Relaxed structures: F-43m GaAs(110) on Fd-3m La2Zr2O7(110)

4 cells of GaAs(110) on 1 of La2Zr2O7(110), with [1-10] along [1-10]; the film is strained by −4.6% and −4.6% in the plane and +3.0% along its normal. The learned potential PET-MAD placed the film on the substrate, for up to three pairs of terminations. DFT then relaxed up to 6 Å on each side of the interface, with the rest of the substrate held and the rest of the film rigid, and the same atoms of each slab alone.

The interface (48 As, 48 Ga, 20 La, 70 O and 20 Zr atoms), relaxed in r2SCAN+rVV10:
206
Lattice="7.6252 0 0 0 10.7837 0 0 0 57.6" pbc="T T F"
O 1.7 8.136 6.642
O 5.925 8.134 6.648
La 3.809 9.623 6.871
Zr 0 9.255 6.968
O 1.493 0.008 7.195
O 6.132 0.007 7.194
O 3.814 0.68 8.516
La 1.927 6.744 8.648
La 5.697 6.744 8.642
O 0 2.134 8.736
O 3.813 5.228 8.726
O 3.81 8.34 8.681
Zr 1.81 1.202 8.811
Zr 5.815 1.199 8.81
O 0 5.549 8.794
O 0.003 8.571 8.801
O 2.254 2.711 10.187
O 5.368 2.712 10.183
O 1.597 10.747 10.334
O 6.027 10.748 10.335
Zr 3.811 4.118 10.494
La 7.624 4.053 10.488
La 3.812 9.314 10.723
Zr 0 9.361 10.714
O 2.242 5.39 10.998
O 5.381 5.387 11.003
O 1.597 8.108 10.976
O 6.028 8.105 10.971
O 3.813 0 12.533
La 1.906 1.348 12.533
La 5.719 1.348 12.533
O 0 2.696 12.533
O 3.813 3.158 12.533
O 0 5.854 12.533
Zr 1.906 6.74 12.533
Zr 5.719 6.74 12.533
O 3.813 7.626 12.533
O 0 10.322 12.533
O 2.233 5.392 14.113
O 5.392 5.392 14.113
O 1.579 8.088 14.113
O 6.046 8.088 14.113
La 0 4.044 14.439
Zr 3.813 4.044 14.439
Zr 0 9.436 14.439
La 3.813 9.436 14.439
O 1.579 0 14.766
O 6.046 0 14.766
O 2.233 2.696 14.766
O 5.392 2.696 14.766
O 3.813 0.462 16.346
Zr 1.906 1.348 16.346
Zr 5.719 1.348 16.346
O 0 2.234 16.346
O 3.813 4.93 16.346
O 0 5.392 16.346
La 1.906 6.74 16.346
La 5.719 6.74 16.346
O 3.813 8.088 16.346
O 0 8.55 16.346
O 1.579 0 17.925
O 6.046 0 17.925
O 2.233 2.696 17.925
O 5.392 2.696 17.925
La 0 4.044 18.252
Zr 3.813 4.044 18.252
Zr 0 9.436 18.252
La 3.813 9.436 18.252
O 2.233 5.392 18.579
O 5.392 5.392 18.579
O 1.579 8.088 18.579
O 6.046 8.088 18.579
O 3.813 0 20.158
La 1.906 1.348 20.158
La 5.719 1.348 20.158
O 0 2.696 20.158
O 3.813 3.158 20.158
O 0 5.854 20.158
Zr 1.906 6.74 20.158
Zr 5.719 6.74 20.158
O 3.813 7.626 20.158
O 0 10.322 20.158
O 2.242 5.418 21.723
O 5.385 5.42 21.726
O 1.58 8.103 21.734
O 6.045 8.101 21.738
La 3.81 9.3 21.981
Zr 0 9.364 22.032
La 0.002 4.081 22.15
Zr 3.813 4.117 22.152
O 1.619 10.766 22.34
O 6.006 10.766 22.338
O 2.222 2.742 22.41
O 5.405 2.742 22.409
Zr 1.823 1.277 23.823
Zr 5.803 1.278 23.821
O 3.813 5.165 23.948
O 0.002 5.553 23.884
O 0.001 2.187 23.957
O 3.812 8.224 24.008
O 0.001 8.555 23.991
La 1.949 6.663 24.091
La 5.679 6.667 24.074
O 3.813 0.843 24.167
O 1.534 10.718 25.302
O 6.095 10.719 25.3
Zr 0.001 9.43 25.79
La 3.815 9.716 25.814
O 1.707 8.255 26.319
O 5.921 8.258 26.321
As 3.815 5.9 27.731
As 0.003 5.751 27.828
As 0.004 0.713 27.97
As 3.816 0.935 28.049
Ga 1.848 7.267 27.965
Ga 5.783 7.266 27.964
Ga 1.832 2.009 28.662
Ga 5.8 2.008 28.662
Ga 3.816 5.04 29.993
As 1.906 8.805 29.973
As 5.728 8.803 29.973
Ga 0.004 5.054 30.116
Ga 3.817 10.249 30.064
Ga 0.004 10.252 30.118
As 1.903 3.635 30.333
As 5.729 3.635 30.333
As 3.817 0.745 32.157
As 0.004 0.779 32.174
As 3.816 6.223 32.157
As 0.004 6.276 32.207
Ga 1.929 7.671 32.152
Ga 5.704 7.671 32.152
Ga 1.926 2.188 32.257
Ga 5.707 2.188 32.257
As 1.909 3.523 34.252
As 5.722 3.523 34.252
Ga 0.003 4.937 34.252
Ga 3.816 4.937 34.252
As 1.909 8.915 34.252
As 5.722 8.915 34.252
Ga 0.003 10.329 34.252
Ga 3.816 10.329 34.252
As 0.003 0.827 36.309
As 3.816 0.827 36.309
Ga 1.909 2.241 36.309
Ga 5.722 2.241 36.309
As 0.003 6.219 36.309
As 3.816 6.219 36.309
Ga 1.909 7.633 36.309
Ga 5.722 7.633 36.309
As 1.909 3.523 38.366
As 5.722 3.523 38.366
Ga 0.003 4.937 38.366
Ga 3.816 4.937 38.366
As 1.909 8.915 38.366
As 5.722 8.915 38.366
Ga 0.003 10.329 38.366
Ga 3.816 10.329 38.366
As 0.003 0.827 40.423
As 3.816 0.827 40.423
Ga 1.909 2.241 40.423
Ga 5.722 2.241 40.423
As 0.003 6.219 40.423
As 3.816 6.219 40.423
Ga 1.909 7.633 40.423
Ga 5.722 7.633 40.423
As 1.909 3.523 42.48
As 5.722 3.523 42.48
Ga 0.003 4.937 42.48
Ga 3.816 4.937 42.48
As 1.909 8.915 42.48
As 5.722 8.915 42.48
Ga 0.003 10.329 42.48
Ga 3.816 10.329 42.48
As 0.003 0.827 44.536
As 3.816 0.827 44.536
Ga 1.909 2.241 44.536
Ga 5.722 2.241 44.536
As 0.003 6.219 44.536
As 3.816 6.219 44.536
Ga 1.909 7.633 44.536
Ga 5.722 7.633 44.536
As 1.911 3.494 46.618
As 5.724 3.494 46.618
Ga 0.005 4.916 46.562
Ga 3.817 4.916 46.562
As 1.911 8.886 46.618
As 5.724 8.886 46.618
Ga 0.005 10.308 46.562
Ga 3.817 10.308 46.562
As 0.006 0.826 48.603
As 3.819 0.826 48.603
As 0.006 6.217 48.603
As 3.819 6.217 48.603
Ga 1.913 2.256 48.755
Ga 5.726 2.256 48.755
Ga 1.913 7.648 48.755
Ga 5.726 7.648 48.755
Ga 3.811 4.514 50.281
Ga 7.624 4.514 50.281
Ga 3.811 9.906 50.281
Ga 7.624 9.906 50.281
As 1.905 3.3 50.994
As 5.718 3.3 50.994
As 1.905 8.692 50.994
As 5.718 8.692 50.994

The strained slab of F-43m GaAs(110) alone (48 As and 48 Ga atoms), relaxed in r2SCAN+rVV10:
96
Lattice="7.6252 0 0 0 10.7837 0 0 0 38.4" pbc="T T F"
As 0.006 0.624 7.583
As 3.819 0.624 7.583
As 0.006 6.016 7.584
As 3.819 6.015 7.583
Ga 1.912 1.838 8.303
Ga 5.725 1.838 8.303
Ga 1.912 7.23 8.304
Ga 5.725 7.23 8.304
Ga 0.007 4.979 9.827
Ga 3.82 4.979 9.826
Ga 0.007 10.371 9.827
Ga 3.82 10.37 9.826
As 1.914 3.54 9.981
As 5.726 3.54 9.981
As 1.913 8.932 9.981
As 5.726 8.932 9.981
As 0.008 0.812 11.963
As 3.82 0.812 11.963
Ga 1.914 2.239 12.028
Ga 5.727 2.238 12.028
As 0.008 6.204 11.963
As 3.82 6.203 11.963
Ga 1.914 7.63 12.029
Ga 5.727 7.63 12.029
As 1.915 3.538 14.056
As 5.728 3.538 14.056
Ga 0.009 4.952 14.057
Ga 3.821 4.952 14.057
As 1.915 8.93 14.056
As 5.728 8.93 14.056
Ga 0.009 10.344 14.057
Ga 3.821 10.344 14.057
As 0.009 0.842 16.113
As 3.821 0.842 16.113
Ga 1.915 2.256 16.113
Ga 5.728 2.256 16.113
As 0.009 6.234 16.113
As 3.821 6.234 16.113
Ga 1.915 7.648 16.113
Ga 5.728 7.648 16.113
As 1.915 3.538 18.17
As 5.728 3.538 18.17
Ga 0.009 4.952 18.17
Ga 3.821 4.952 18.17
As 1.915 8.93 18.17
As 5.728 8.93 18.17
Ga 0.009 10.344 18.17
Ga 3.821 10.344 18.17
As 0.009 0.842 20.227
As 3.821 0.842 20.227
Ga 1.915 2.256 20.227
Ga 5.728 2.256 20.227
As 0.009 6.234 20.227
As 3.821 6.234 20.227
Ga 1.915 7.648 20.227
Ga 5.728 7.648 20.227
As 1.915 3.538 22.284
As 5.728 3.538 22.284
Ga 0.009 4.952 22.284
Ga 3.821 4.952 22.284
As 1.915 8.93 22.284
As 5.728 8.93 22.284
Ga 0.009 10.344 22.284
Ga 3.821 10.344 22.284
As 0.009 0.842 24.341
As 3.821 0.842 24.341
Ga 1.915 2.256 24.341
Ga 5.728 2.256 24.341
As 0.009 6.234 24.341
As 3.821 6.234 24.341
Ga 1.915 7.648 24.341
Ga 5.728 7.648 24.341
As 1.917 3.509 26.422
As 5.729 3.509 26.422
Ga 0.011 4.931 26.366
Ga 3.823 4.931 26.366
As 1.917 8.901 26.422
As 5.729 8.901 26.422
Ga 0.011 10.323 26.366
Ga 3.823 10.323 26.366
As 0.012 0.841 28.407
As 3.825 0.841 28.407
As 0.012 6.232 28.407
As 3.825 6.232 28.407
Ga 1.919 2.272 28.559
Ga 5.732 2.272 28.559
Ga 1.919 7.663 28.559
Ga 5.732 7.663 28.559
Ga 0.004 4.529 30.085
Ga 3.817 4.529 30.085
Ga 0.004 9.921 30.085
Ga 3.817 9.921 30.085
As 1.911 3.315 30.799
As 5.724 3.315 30.799
As 1.911 8.707 30.799
As 5.724 8.707 30.799
